Relaxed structures from a DFT study of these cases:
- Os (P63/mmc)
- pseudomorphic Os on monolayer MoS2

They can include metastable forms and reference structures, such as a clean host or a free molecule. Learned potentials proposed many of the starting structures, and made any amorphous part.

Whole layers (MoOsS2, net moment 1.1 μB), relaxed in r2SCAN+rVV10:
4
Lattice="3.1724 0 0 1.5862 2.7474 0 0 0 25.1" pbc="T T F"
S 1.586 0.916 1.939
Mo 0 0 3.46
S 1.586 0.916 5.157
Os 3.172 1.832 6.681

Whole layers (MoOsS2), relaxed in r2SCAN+rVV10:
4
Lattice="3.1724 0 0 1.5862 2.7474 0 0 0 25.1" pbc="T T F"
S 1.586 0.916 2.063
Mo 0 0 3.61
S 1.586 0.916 5.164
Os 1.586 0.916 7.279

Whole layers (MoOsS2, net moment 1.2 μB), relaxed in r2SCAN+rVV10:
4
Lattice="3.1724 0 0 1.5862 2.7474 0 0 0 25.1" pbc="T T F"
S 1.388 0.801 2.073
Mo 4.561 2.633 3.625
S 1.388 0.801 5.207
Os 4.56 2.632 6.591

Whole layers (MoOsS2, net moment 0.9 μB), relaxed in PBEsol:
4
Lattice="3.1408 0 0 1.5704 2.72 0 0 0 24.85" pbc="T T F"
S 1.57 0.907 1.971
Mo 0 0 3.528
S 1.57 0.907 5.11
Os 0 0 6.475

Whole layers (MoOsS2, net moment 1 μB), relaxed in rev-vdW-DF2:
4
Lattice="3.1701 0 0 1.585 2.7454 0 0 0 25.0817" pbc="T T F"
S 1.585 0.915 1.99
Mo 0 0 3.556
S 1.585 0.915 5.152
Os 0 0 6.54

Whole layers (MoOs2S2, net moment 1.1 μB), relaxed in r2SCAN+rVV10:
5
Lattice="3.1724 0 0 1.5862 2.7474 0 0 0 25.1" pbc="T T F"
S 1.586 0.916 1.885
Mo 0 0 3.437
S 1.586 0.916 5.045
Os 0 0 6.737
Os 3.172 1.832 8.558

Whole layers (MoOs2S2, net moment 1.2 μB), relaxed in r2SCAN+rVV10:
5
Lattice="3.1724 0 0 1.5862 2.7474 0 0 0 25.1" pbc="T T F"
S 1.745 1.008 2.012
Mo 0.159 0.092 3.57
S 1.745 1.007 5.181
Os 0.159 0.092 6.64
Os 1.745 1.007 8.46

Whole layers (MoOs2S2, net moment 0.6 μB), relaxed in r2SCAN+rVV10:
5
Lattice="3.1724 0 0 1.5862 2.7474 0 0 0 25.1" pbc="T T F"
S 1.586 0.916 1.99
Mo 0 0 3.541
S 1.586 0.916 5.124
Os 1.586 0.916 7.438
Os 0 0 9.203

Whole layers (MoOs2S2), relaxed in r2SCAN+rVV10:
5
Lattice="3.1724 0 0 1.5862 2.7474 0 0 0 25.1" pbc="T T F"
S 1.742 1.006 2.037
Mo 0.156 0.09 3.584
S 1.742 1.006 5.164
Os 1.749 1.01 7.474
Os 3.335 1.925 9.237

Whole layers (MoOs2S2, net moment 1 μB), relaxed in r2SCAN+rVV10:
5
Lattice="3.1724 0 0 1.5862 2.7474 0 0 0 25.1" pbc="T T F"
S 1.586 0.916 1.744
Mo 0 0 3.282
S 1.586 0.916 4.913
Os 3.172 1.832 7.07
Os 0 0 8.808

Whole layers (MoOs2S2), relaxed in r2SCAN+rVV10:
5
Lattice="3.1724 0 0 1.5862 2.7474 0 0 0 25.1" pbc="T T F"
S 1.586 0.916 1.756
Mo 0 0 3.288
S 1.586 0.916 4.948
Os 3.172 1.832 7.045
Os 1.586 0.916 8.781

Whole layers (MoOs2S2, net moment 2.4 μB), relaxed in r2SCAN+rVV10:
5
Lattice="3.1724 0 0 1.5862 2.7474 0 0 0 25.1" pbc="T T F"
S 2.063 1.191 1.743
Mo 0.477 0.276 3.296
S 2.063 1.191 4.876
Os 2.06 1.19 7.208
Os 0.474 0.274 8.896

Whole layers (MoOs2S2), relaxed in PBEsol:
5
Lattice="3.1408 0 0 1.5704 2.72 0 0 0 24.85" pbc="T T F"
S 1.57 0.907 1.94
Mo 3.141 0.001 3.493
S 1.57 0.908 5.075
Os 1.57 0.906 7.38
Os 3.141 1.812 9.173

Whole layers (MoOs2S2), relaxed in rev-vdW-DF2:
5
Lattice="3.1701 0 0 1.585 2.7454 0 0 0 25.0817" pbc="T T F"
S 1.585 0.915 1.965
Mo 0 0 3.526
S 1.585 0.915 5.118
Os 1.585 0.915 7.45
Os 3.17 1.83 9.244

Whole layers (MoOs3S2, net moment 2.3 μB), relaxed in r2SCAN+rVV10:
6
Lattice="3.1724 0 0 1.5862 2.7474 0 0 0 25.1" pbc="T T F"
S 1.586 0.916 2
Mo 0 0 3.549
S 1.586 0.916 5.121
Os 1.586 0.916 7.409
Os 3.172 1.832 9.277
Os 0 0 11.038

Whole layers (MoOs3S2, net moment 2.2 μB), relaxed in r2SCAN+rVV10:
6
Lattice="3.1724 0 0 1.5862 2.7474 0 0 0 25.1" pbc="T T F"
S 1.586 0.916 1.989
Mo 0 0 3.54
S 1.586 0.916 5.116
Os 1.586 0.916 7.417
Os 0 0 9.286
Os 3.172 1.832 11.051

Whole layers (MoOs3S2, net moment 3.1 μB), relaxed in r2SCAN+rVV10:
6
Lattice="3.1724 0 0 1.5862 2.7474 0 0 0 25.1" pbc="T T F"
S 1.586 0.916 1.976
Mo 0 0 3.532
S 1.586 0.916 5.118
Os 0 0 6.506
Os 1.586 0.916 8.57
Os 3.172 1.832 10.281

Whole layers (MoOs3S2, net moment 0.8 μB), relaxed in r2SCAN+rVV10:
6
Lattice="3.1724 0 0 1.5862 2.7474 0 0 0 25.1" pbc="T T F"
S 1.454 0.84 2.016
Mo 4.626 2.671 3.57
S 1.454 0.84 5.172
Os 4.626 2.671 6.578
Os 1.454 0.84 8.53
Os 4.626 2.671 10.318

Whole layers (MoOs3S2, net moment 2.1 μB), relaxed in r2SCAN+rVV10:
6
Lattice="3.1724 0 0 1.5862 2.7474 0 0 0 25.1" pbc="T T F"
S 1.586 0.916 1.674
Mo 0 0 3.221
S 1.586 0.916 4.825
Os 3.172 1.832 7.163
Os 0 0 8.944
Os 1.586 0.916 10.698

Whole layers (MoOs3S2), relaxed in r2SCAN+rVV10:
6
Lattice="3.1724 0 0 1.5862 2.7474 0 0 0 25.1" pbc="T T F"
S 1.586 0.916 1.731
Mo 0 0 3.27
S 1.586 0.916 4.903
Os 3.172 1.832 7.047
Os 0 0 8.874
Os 3.172 1.832 10.701

Whole layers (MoOs3S2), relaxed in r2SCAN+rVV10:
6
Lattice="3.1724 0 0 1.5862 2.7474 0 0 0 25.1" pbc="T T F"
S 2.247 1.298 1.708
Mo 0.661 0.382 3.257
S 2.248 1.298 4.832
Os 2.247 1.297 7.128
Os 3.833 2.213 8.991
Os 2.247 1.297 10.81

Whole layers (MoOs3S2), relaxed in r2SCAN+rVV10:
6
Lattice="3.1724 0 0 1.5862 2.7474 0 0 0 25.1" pbc="T T F"
S 1.586 0.916 1.845
Mo 0 0 3.396
S 1.586 0.916 4.998
Os 0 0 6.77
Os 3.172 1.832 8.653
Os 0 0 10.459

Whole layers (MoOs3S2, net moment 3.3 μB), relaxed in r2SCAN+rVV10:
6
Lattice="3.1724 0 0 1.5862 2.7474 0 0 0 25.1" pbc="T T F"
S 1.586 0.966 1.949
Mo 3.172 0.051 3.507
S 1.586 0.964 5.083
Os 3.172 0.114 6.535
Os 3.172 1.654 8.669
Os 1.586 0.831 10.377

Whole layers (MoOs3S2), relaxed in r2SCAN+rVV10:
6
Lattice="3.1724 0 0 1.5862 2.7474 0 0 0 25.1" pbc="T T F"
S 0.924 0.533 1.626
Mo 4.096 2.365 3.176
S 0.924 0.533 4.757
Os 0.927 0.535 7.068
Os 4.099 2.367 8.937
Os 0.927 0.535 10.756

Whole layers (MoOs3S2), relaxed in r2SCAN+rVV10:
6
Lattice="3.1724 0 0 1.5862 2.7474 0 0 0 25.1" pbc="T T F"
S 1.586 0.916 1.788
Mo 0 0 3.319
S 1.586 0.916 4.99
Os 3.172 1.832 6.983
Os 1.586 0.916 8.805
Os 3.172 1.832 10.616

Whole layers (MoOs3S2, net moment 0.7 μB), relaxed in r2SCAN+rVV10:
6
Lattice="3.1724 0 0 1.5862 2.7474 0 0 0 25.1" pbc="T T F"
S 1.586 0.916 1.738
Mo 0 0 3.284
S 1.586 0.916 4.896
Os 3.172 1.832 7.195
Os 1.586 0.916 8.883
Os 0 0 10.504

Whole layers (MoOs3S2), relaxed in r2SCAN+rVV10:
6
Lattice="3.1724 0 0 1.5862 2.7474 0 0 0 25.1" pbc="T T F"
S 1.337 0.772 1.822
Mo 4.509 2.603 3.365
S 1.292 0.746 4.988
Os 3.683 2.126 7.014
Os 2.121 1.225 8.849
Os 3.713 2.144 10.662

Whole layers (MoOs3S2), relaxed in PBEsol:
6
Lattice="3.1408 0 0 1.5704 2.72 0 0 0 24.85" pbc="T T F"
S 2.225 1.285 1.642
Mo 0.655 0.378 3.197
S 2.226 1.285 4.775
Os 2.225 1.284 7.067
Os 3.795 2.191 8.951
Os 2.224 1.284 10.785

Whole layers (MoOs3S2), relaxed in rev-vdW-DF2:
6
Lattice="3.1701 0 0 1.585 2.7454 0 0 0 25.0817" pbc="T T F"
S 2.246 1.297 1.669
Mo 0.661 0.382 3.232
S 2.246 1.297 4.82
Os 2.245 1.296 7.137
Os 3.83 2.211 9.021
Os 2.245 1.296 10.86
